Relaxed point defects in BaMg6Ge2 (P4/mmm)

Each is one defect in a periodic cell, named by the atoms that it adds and removes. Nearby atoms may have rearranged, and its site needn't be the most stable one. Unless it was free, the lattice is the bulk crystal's, which may come from another functional.

One interstitial Be atom (Ba8BeGe16Mg48), relaxed in r2SCAN with the lattice free:
73
Lattice="-9.1806 -9.1806 -0.0002 9.1806 0 -10.373 18.3612 -18.3611 -20.7461" pbc="T T T"
Mg 18.332 -22.917 -25.915
Mg 16.08 -20.665 -25.936
Mg 20.67 -16.075 -25.901
Mg 13.938 -25.255 -23.822
Mg 20.67 -18.523 -23.822
Mg 18.222 -16.075 -23.822
Mg 20.67 -13.626 -23.822
Mg 16.093 -22.945 -23.693
Mg 13.8 -20.652 -23.693
Mg 18.36 -20.678 -23.693
Mg 16.067 -18.385 -23.693
Ge 11.49 -25.255 -22.813
Ge 11.49 -20.652 -22.127
Ge 16.08 -20.665 -22.105
Ge 16.067 -16.075 -22.127
Ba 9.212 -18.352 -20.749
Ba 13.767 -18.352 -20.749
Ba 13.767 -13.798 -20.749
Ba 18.354 -13.759 -20.748
Ge 11.49 -20.652 -19.373
Ge 16.067 -16.075 -19.373
Ge 16.08 -11.485 -19.395
Ge 11.49 -16.075 -19.321
Mg 6.886 -22.945 -17.807
Mg 9.179 -20.651 -17.807
Mg 6.913 -18.385 -17.807
Mg 11.49 -18.371 -17.767
Mg 9.193 -16.075 -17.767
Mg 13.786 -16.075 -17.767
Mg 11.49 -13.778 -17.767
Mg 13.8 -11.498 -17.806
Mg 4.646 -22.918 -15.585
Mg 9.152 -18.412 -15.585
Mg 6.901 -16.075 -15.563
Mg 9.152 -13.738 -15.585
Mg 6.899 -11.485 -15.563
Mg 11.49 -11.486 -15.563
Mg 4.647 -18.413 -15.542
Mg 4.647 -13.737 -15.542
Mg 9.152 -9.232 -15.542
Mg 4.605 -16.075 -13.36
Mg 11.49 -9.19 -13.36
Mg 9.193 -6.894 -13.36
Mg 11.49 -4.598 -13.36
Mg 6.886 -13.764 -13.32
Mg 4.62 -11.498 -13.32
Mg 9.179 -11.471 -13.319
Mg 6.913 -9.205 -13.32
Ge 2.309 -16.075 -11.806
Ge 2.309 -11.498 -11.754
Ge 6.913 -6.894 -11.754
Ge 6.899 -11.485 -11.731
Ba 0.032 -13.798 -10.376
Ba 4.625 -9.21 -10.375
Be 2.309 -6.894 -10.374
Ba 4.625 -4.578 -10.375
Ba 9.174 -0.03 -10.375
Ge 2.309 -11.498 -9
Ge 6.912 -6.894 -8.999
Ge 6.899 -2.304 -9.022
Ge 2.309 -6.894 -8.308
Mg -2.268 -13.764 -7.434
Mg -0.002 -11.498 -7.434
Mg -2.295 -9.205 -7.434
Mg 4.62 -2.29 -7.433
Mg 2.309 -9.344 -7.303
Mg -0.141 -6.894 -7.304
Mg 4.759 -6.894 -7.303
Mg 2.309 -4.444 -7.303
Mg -4.534 -9.231 -5.212
Mg -2.282 -6.894 -5.19
Mg 2.309 -6.894 -5.225
Mg 2.309 -2.303 -5.19
